Relaxed surfaces of AgSbTe (P2/c)

Miller indices refer to the conventional cell with roughly a = 7.8 Å, b = 7.0 Å, c = 6.6 Å, beta = 89.1°. A slab's termination, or an adsorbate's site, needn't be the most stable one. Unless it was free, the lattice is the bulk crystal's, which may come from another functional.

A (100) slab (8 Ag, 8 Sb and 8 Te atoms), relaxed in r2SCAN+rVV10 with the first 8 atoms held:
24
Lattice="6.6409 0 0 0 7.0368 0 0 0 30.0834" pbc="T T F"
Te 6.293 1.788 13.629
Te 2.972 5.248 13.629
Ag 1.721 0.338 15.042
Ag 1.721 3.108 15.042
Ag 5.041 3.928 15.042
Ag 5.041 6.699 15.042
Te 3.79 1.788 16.455
Te 0.469 5.248 16.455
Ag 1.75 0.194 8.183
Te 6.395 5.488 8.155
Te 3.698 1.962 8.522
Ag 1.815 3.842 8.499
Sb 0.229 1.55 10.864
Sb 3.47 5.724 10.897
Sb 6.358 5.752 10.973
Sb 3.097 1.493 11.268
Sb 3.665 5.544 18.816
Sb 0.403 1.285 19.111
Sb 3.292 1.313 19.186
Sb 6.532 5.487 19.22
Ag 4.947 3.195 21.584
Te 3.064 5.075 21.561
Te 0.367 1.549 21.928
Ag 5.012 6.843 21.9

A (100) slab (8 Ag, 8 Sb and 8 Te atoms), relaxed in r2SCAN+rVV10 with the first 10 atoms held:
24
Lattice="6.6409 0 0 0 7.0368 0 0 0 27.8134" pbc="T T F"
Ag 1.721 0.338 11.359
Ag 1.721 3.108 11.359
Ag 5.041 3.928 11.359
Ag 5.041 6.699 11.359
Te 3.79 1.788 12.772
Te 0.469 5.248 12.772
Sb 0.363 1.387 15.042
Sb 3.683 5.65 15.042
Sb 3.199 1.387 15.518
Sb 6.52 5.65 15.518
Sb 0.68 1.126 7.326
Sb 4 5.911 7.326
Sb 3.474 1.586 7.809
Sb 0.153 5.451 7.809
Te 6.284 1.787 9.91
Te 2.964 5.25 9.91
Te 6.211 1.816 17.715
Te 2.891 5.22 17.715
Ag 1.529 0.297 19.215
Ag 4.849 6.74 19.215
Ag 1.472 3.185 19.361
Ag 4.792 3.851 19.361
Te 3.47 1.736 20.616
Te 0.149 5.301 20.616

A (011) slab (12 Ag, 12 Sb and 12 Te atoms), relaxed in r2SCAN+rVV10 with the first 12 atoms held:
36
Lattice="7.8426 0 0 0.1023 9.6751 0 0 0 27.0764" pbc="T T F"
Te 2.553 3.314 12.029
Te 2.605 8.109 12.069
Sb 7.711 8.835 12.254
Ag 3.947 0.893 12.563
Ag 3.998 5.679 12.612
Sb 7.66 3.456 12.765
Sb 0.285 1.101 14.311
Ag 3.998 3.664 14.514
Ag 4.049 8.554 14.464
Sb 0.337 5.397 14.822
Te 5.392 1.243 15.047
Te 5.443 6.123 15.007
Te 2.501 3.876 7.104
Te 2.533 8.645 7.083
Sb 7.712 3.776 8.013
Sb 7.735 8.244 7.983
Ag 3.412 6.281 8.206
Ag 3.061 1.436 8.303
Ag 4.051 3.915 9.537
Ag 3.952 8.753 9.604
Sb 0.315 5.946 9.746
Sb 0.205 0.768 9.846
Te 5.31 1.472 10.189
Te 5.397 6.332 10.28
Te 2.65 7.901 16.796
Te 2.635 3.085 16.888
Sb 7.74 3.789 17.23
Sb 7.732 8.286 17.331
Ag 3.894 0.642 17.54
Ag 4.095 5.479 17.473
Ag 4.884 3.121 18.774
Ag 4.635 7.951 18.87
Sb 0.233 0.781 19.064
Sb 0.312 5.988 19.094
Te 5.444 0.681 19.972
Te 5.515 5.588 19.993

A (111) slab (12 Ag, 12 Sb and 12 Te atoms), relaxed in r2SCAN+rVV10 with the first 12 atoms held:
36
Lattice="9.6756 0 0 4.475 9.1639 0 0 0 25.2137" pbc="T T F"
Ag 10.196 6.602 11.333
Sb 5.4 1.712 11.383
Ag 5.41 6.576 11.375
Sb 1.104 1.447 11.82
Te 12.611 7.522 12.542
Te 10.893 4.162 12.637
Te 7.816 7.501 12.576
Te 6.098 4.141 12.672
Sb 3.454 1.052 13.394
Sb 8.833 0.787 13.831
Ag 3.623 5.087 13.839
Ag 8.513 5.061 13.881
Sb 6.163 3.651 7.92
Sb 10.465 3.506 8.049
Te 8.279 0.523 8.117
Te 3.492 0.604 8.088
Te 10.395 6.227 8.444
Te 5.615 6.335 8.448
Ag 1.081 0.033 9.376
Sb 3.747 3.057 9.428
Ag 10.36 8.945 9.385
Sb 8.305 2.827 9.729
Ag 12.825 7.302 9.714
Ag 7.935 7.356 9.715
Ag 10.774 4.307 15.499
Ag 5.884 4.361 15.5
Sb 10.403 8.836 15.485
Ag 3.477 2.466 15.838
Ag 8.349 2.718 15.828
Sb 5.286 8.606 15.785
Te 3.418 5.328 16.765
Te 8.314 5.436 16.769
Te 1.066 1.895 17.126
Te 5.954 1.976 17.097
Sb 8.244 8.157 17.164
Sb 12.546 8.012 17.293

A (001) slab (16 Ag, 16 Sb and 16 Te atoms), relaxed in r2SCAN+rVV10 with the first 20 atoms held:
48
Lattice="7.8426 0 0 0 14.0735 0 0 0 27.6802" pbc="T T F"
Te 2.553 1.788 11.793
Te 2.553 8.825 11.793
Sb 0.285 5.65 11.934
Sb 0.285 12.687 11.934
Sb 7.66 1.387 12.426
Sb 7.66 8.424 12.426
Te 5.392 5.248 12.567
Te 5.392 12.285 12.567
Ag 3.998 0.338 13.84
Ag 3.998 3.108 13.84
Ag 3.998 7.375 13.84
Ag 3.998 10.145 13.84
Te 2.605 5.248 15.113
Te 2.605 12.285 15.113
Sb 0.337 1.387 15.254
Sb 0.337 8.424 15.254
Sb 7.711 5.65 15.746
Sb 7.711 12.687 15.746
Te 5.443 1.788 15.887
Te 5.443 8.825 15.887
Te 5.378 2.536 8.092
Ag 3.641 0.554 8.389
Te 2.481 5.51 8.396
Te 2.425 12.244 8.479
Te 5.066 8.809 8.83
Sb 7.673 6.047 9.126
Sb 7.558 12.728 9.138
Ag 2.168 2.933 9.153
Sb 7.673 1.528 9.347
Sb 7.735 8.917 9.475
Ag 4.586 4.063 10.212
Ag 4.268 10.851 10.406
Ag 3.972 6.761 10.472
Ag 3.333 13.369 10.928
Ag 4.663 6.332 16.752
Ag 4.024 13.798 17.209
Ag 3.728 3.814 17.274
Ag 3.41 11.1 17.469
Sb 0.261 1.88 18.206
Sb 0.324 8.564 18.333
Sb 0.439 5.691 18.542
Ag 5.828 9.97 18.527
Sb 0.323 13.084 18.554
Te 2.931 1.772 18.85
Te 5.571 5.207 19.201
Ag 4.355 7.591 19.291
Te 5.515 12.547 19.285
Te 2.618 9.573 19.588
